Relaxed crystal structures

PdAu4 (C2/m), relaxed in r2SCAN:
{"group": "C2/m", "cell": {"a": 7.544, "b": 4.873, "c": 4.965, "beta": 110.32}, "sites": [["Pd", "2a", 0, 0, 0], ["Au", "4i", 0.1996, 0, 0.6008], ["Au", "4i", 0.3985, 0, 0.197]]}

Pd2Au2Al (I4/mmm), relaxed in r2SCAN:
{"group": "I4/mmm", "cell": {"a": 2.916, "c": 18.357}, "sites": [["Pd", "4e", 0, 0, 0.4166], ["Au", "4e", 0, 0, 0.1936], ["Al", "2a", 0, 0, 0]]}

Pd7Au4Cd (P-1), relaxed in r2SCAN:
{"group": "P-1", "cell": {"a": 4.908, "b": 5.647, "c": 7.511, "alpha": 78.32, "beta": 71.4, "gamma": 89.8}, "sites": [["Pd", "1a", 0, 0, 0], ["Pd", "2i", 0.1687, 0.4182, 0.331], ["Pd", "2i", 0.3329, 0.831, 0.6682], ["Pd", "2i", 0.4994, 0.7505, 0.9999], ["Au", "2i", 0.1683, 0.9211, 0.3305], ["Au", "2i", 0.334, 0.3313, 0.6665], ["Cd", "1c", 0, 0.5, 0]]}

Pd4Au5 (I4/mmm), relaxed in r2SCAN:
{"group": "I4/mmm", "cell": {"a": 8.579, "c": 3.989}, "sites": [["Pd", "8h", 0.3331, 0.3331, 0], ["Au", "2a", 0, 0, 0], ["Au", "8i", 0.3297, 0, 0]]}

Pd5Au3 (C222), relaxed in r2SCAN:
{"group": "C222", "cell": {"a": 5.628, "b": 8.024, "c": 5.625}, "sites": [["Pd", "2a", 0, 0, 0], ["Pd", "2b", 0, 0.5, 0], ["Pd", "2d", 0, 0, 0.5], ["Pd", "4k", 0.25, 0.25, 0.2501], ["Au", "2c", 0.5, 0, 0.5], ["Au", "4k", 0.25, 0.25, 0.7546]]}

PdAu (P4/mmm), relaxed in r2SCAN:
{"group": "P4/mmm", "cell": {"a": 2.842, "c": 4.002}, "sites": [["Pd", "1a", 0, 0, 0], ["Au", "1d", 0.5, 0.5, 0.5]]}

PdAu2Ga3 (Pmc21), relaxed in r2SCAN:
{"group": "Pmc2_1", "cell": {"a": 3.702, "b": 9.278, "c": 5.856}, "sites": [["Pd", "2a", 0, 0.1058, 0], ["Au", "2a", 0, 0.208, 0.4891], ["Au", "2b", 0.5, 0.4582, 0.507], ["Ga", "2a", 0, 0.3746, 0.8374], ["Ga", "2b", 0.5, 0.0521, 0.6961], ["Ga", "2b", 0.5, 0.2711, 0.1698]]}

PdAu2Ga3 (P-3m1), relaxed in r2SCAN:
{"group": "P-3m1", "cell": {"a": 4.314, "c": 6.175}, "sites": [["Pd", "1a", 0, 0, 0], ["Au", "2d", "1/3", "2/3", 0.6948], ["Ga", "1b", 0, 0, 0.5], ["Ga", "2d", "1/3", "2/3", 0.1575]]}
